Relaxed structures from a DFT study of gaseous FeBr(CO); name: bromo(carbonyl)iron

They can include metastable forms and fragments. An ion may have rearranged or come apart. Learned potentials proposed many of the starting structures.

The neutral form of FeBr(CO) (1 Br, 1 C, 1 Fe and 1 O atoms, quartet), relaxed in ωB97X-D3(BJ):
4
pbc="F F F"
Fe 0.419 -0.417 0.205
Br 1.985 -1.946 0.941
C -0.82 0.803 -0.387
O -1.585 1.559 -0.758

The cation of FeBr(CO) (1 Br, 1 C, 1 Fe and 1 O atoms, charge +1, quintet), relaxed in ωB97X-D3(BJ):
4
pbc="F F F"
Fe 0.565 -0.529 0.302
Br 2.085 -1.956 0.995
C -0.945 0.886 -0.455
O -1.705 1.599 -0.842

The anion of FeBr(CO) (1 Br, 1 C, 1 Fe and 1 O atoms, charge -1, triplet), relaxed in ωB97X-D3(BJ):
4
pbc="F F F"
Fe 0.303 -0.471 0.081
Br 1.557 -2.426 0.411
C -0.614 0.958 -0.163
O -1.245 1.939 -0.329
